Relaxed surfaces of Y3RuGe2 (Pnma)

Miller indices refer to the conventional cell with roughly a = 11.6 Å, b = 4.1 Å, c = 11.1 Å. A slab's termination, or an adsorbate's site, needn't be the most stable one. Unless it was free, the lattice is the bulk crystal's, which may come from another functional.

A (101) slab (16 Ge, 8 Ru and 24 Y atoms), relaxed in PBEsol:
48
Lattice="4.1438 0 0 0 16.0596 0 0 0 31.0069" pbc="T T F"
Y 1.036 4.357 7.787
Y 3.108 1.076 8.212
Ge 3.108 6.096 9.115
Y 1.036 8.141 9.077
Ge 3.108 14.448 9.174
Ru 3.108 3.569 9.411
Ge 1.036 2.139 9.871
Ge 3.108 10.013 10.025
Y 1.036 12.156 9.986
Y 1.036 4.897 11.029
Y 1.036 15.419 11.08
Ru 1.036 9.427 11.416
Ru 3.108 13.552 11.419
Y 3.108 2.035 12.031
Y 3.108 7.618 12.087
Y 3.108 10.9 12.868
Ge 1.036 12.997 12.901
Ge 3.108 4.82 13.142
Ru 1.036 3.352 13.614
Ge 1.036 8.879 13.926
Ge 1.036 0.841 13.993
Y 3.108 14.742 14.064
Y 1.036 5.849 14.964
Y 3.108 2.707 15.359
Y 1.036 11.844 15.648
Y 3.108 8.702 16.043
Y 1.036 15.869 16.943
Ge 3.108 13.71 17.014
Ge 3.108 5.672 17.081
Ru 3.108 11.199 17.393
Ge 1.036 9.731 17.865
Ge 3.108 1.554 18.106
Y 1.036 3.651 18.139
Y 1.036 6.933 18.92
Y 1.036 12.516 18.976
Ru 1.036 0.999 19.588
Ru 3.108 5.124 19.591
Y 3.108 15.192 19.927
Y 3.108 9.654 19.978
Y 3.108 2.395 21.021
Ge 1.036 4.538 20.981
Ge 3.108 12.412 21.136
Ru 1.036 10.982 21.596
Ge 1.036 0.103 21.833
Y 3.108 6.41 21.929
Ge 1.036 8.455 21.892
Y 1.036 13.475 22.795
Y 3.108 10.194 23.22

A (100) slab (8 Ge, 4 Ru and 12 Y atoms), relaxed in PBEsol:
24
Lattice="4.1438 0 0 0 11.086 0 0 0 26.6729" pbc="T T F"
Ge 3.108 3.405 7.786
Y 1.036 1.461 8.304
Ru 1.036 4.217 8.828
Y 3.108 6.124 8.855
Ge 3.108 0.049 9.779
Y 1.036 8.863 10.18
Y 3.108 3.42 10.83
Ge 1.036 5.597 11.012
Ru 3.108 9.643 11.812
Y 1.036 0.624 11.97
Y 3.108 6.925 12.647
Ge 1.036 8.936 13.213
Ge 3.108 2.15 13.459
Y 1.036 4.161 14.026
Y 3.108 10.462 14.702
Ru 1.036 1.443 14.861
Ge 3.108 5.489 15.66
Y 1.036 7.666 15.843
Y 3.108 2.223 16.493
Ge 1.036 11.037 16.894
Y 1.036 4.962 17.818
Ru 3.108 6.869 17.845
Y 3.108 9.625 18.369
Ge 1.036 7.681 18.887

A (201) slab (16 Ge, 8 Ru and 24 Y atoms), relaxed in PBEsol:
48
Lattice="4.1438 0 0 0 25.0321 0 0 0 26.8101" pbc="T T F"
Ge 3.108 1.689 7.66
Y 1.036 24.799 9.118
Y 1.036 3.183 9.202
Y 3.108 6.1 9.207
Y 1.036 20.553 9.539
Ge 3.108 9.002 9.572
Y 1.036 16.469 9.592
Ge 3.108 22.706 9.785
Ru 3.108 1.567 10.061
Ru 1.036 7.776 10.114
Ge 3.108 18.609 10.258
Y 1.036 10.444 10.99
Y 3.108 13.525 11.152
Ru 1.036 22.554 11.263
Ge 1.036 5.521 11.378
Ru 3.108 16.312 11.355
Ge 1.036 1.491 11.68
Y 3.108 3.525 12.179
Y 3.108 7.528 12.246
Y 3.108 24.476 12.159
Ge 1.036 15.114 12.346
Y 1.036 18.113 12.443
Y 3.108 21.081 12.52
Ge 3.108 10.997 12.99
Ge 1.036 22.886 13.82
Y 1.036 12.802 14.29
Y 3.108 15.771 14.367
Ge 3.108 18.77 14.464
Y 1.036 1.323 14.564
Y 1.036 5.326 14.631
Y 1.036 9.408 14.651
Ge 3.108 7.36 15.13
Ge 3.108 3.331 15.432
Ru 3.108 11.329 15.548
Ru 1.036 17.571 15.455
Y 1.036 20.359 15.658
Y 3.108 23.44 15.82
Ge 1.036 15.274 16.552
Ru 3.108 1.076 16.696
Ru 1.036 7.285 16.749
Ge 1.036 11.178 17.025
Y 3.108 17.415 17.218
Ge 1.036 24.882 17.239
Y 3.108 13.33 17.271
Y 1.036 2.751 17.603
Y 3.108 5.668 17.608
Y 3.108 9.085 17.692
Ge 1.036 7.163 19.15

A (102) slab (24 Ge, 12 Ru and 36 Y atoms), relaxed in PBEsol:
72
Lattice="4.1438 0 0 0 25.7477 0 0 0 30.1969" pbc="T T F"
Y 3.108 23.653 7.739
Ge 3.108 5.88 8.283
Y 3.108 13.467 8.724
Ge 3.108 10.602 8.812
Y 3.108 20.011 8.83
Y 1.036 8.053 8.944
Y 1.036 16.871 9.235
Ge 1.036 21.997 9.178
Ru 1.036 5.121 9.285
Ru 1.036 24.581 9.341
Ge 3.108 0.181 9.546
Y 3.108 3.17 9.498
Ru 3.108 15.564 10.542
Ru 3.108 9.035 10.645
Ge 1.036 14.052 10.59
Y 1.036 10.956 10.909
Y 3.108 23.272 10.994
Ge 3.108 18.055 11.109
Y 3.108 6.12 11.288
Y 1.036 0.749 11.537
Ge 1.036 3.92 11.557
Y 1.036 20.042 11.726
Ge 1.036 8.15 11.99
Y 1.036 16.32 12.545
Y 3.108 13.298 12.601
Ge 3.108 21.418 13.293
Ge 3.108 25.667 13.479
Y 3.108 3.12 13.561
Y 3.108 9.462 13.581
Y 1.036 23.432 13.926
Ge 1.036 11.555 14.09
Y 1.036 6.241 14.23
Ge 3.108 15.579 14.544
Y 3.108 18.548 14.5
Ru 1.036 20.437 14.494
Ru 1.036 14.068 14.555
Ru 3.108 5.024 15.642
Y 1.036 0.545 15.697
Ge 1.036 3.514 15.653
Ru 3.108 24.403 15.703
Y 3.108 12.852 15.966
Ge 3.108 7.538 16.107
Y 3.108 21.409 16.271
Y 1.036 9.63 16.616
Y 1.036 15.972 16.635
Ge 1.036 19.174 16.718
Ge 1.036 23.423 16.904
Y 1.036 5.795 17.596
Y 3.108 2.773 17.652
Ge 3.108 10.942 18.207
Y 3.108 24.799 18.471
Ge 3.108 15.173 18.64
Y 3.108 18.343 18.66
Y 1.036 12.973 18.909
Ge 1.036 1.038 19.088
Y 1.036 21.569 19.203
Y 3.108 8.136 19.288
Ge 3.108 5.041 19.607
Ru 1.036 10.057 19.552
Ru 1.036 3.528 19.655
Y 1.036 15.923 20.699
Ge 1.036 18.912 20.651
Ru 3.108 13.972 20.911
Ru 3.108 20.259 20.856
Y 3.108 2.222 20.962
Ge 3.108 22.843 21.019
Y 3.108 11.04 21.252
Ge 1.036 8.491 21.385
Y 1.036 24.829 21.367
Y 1.036 5.626 21.473
Ge 1.036 13.213 21.914
Y 1.036 21.187 22.458
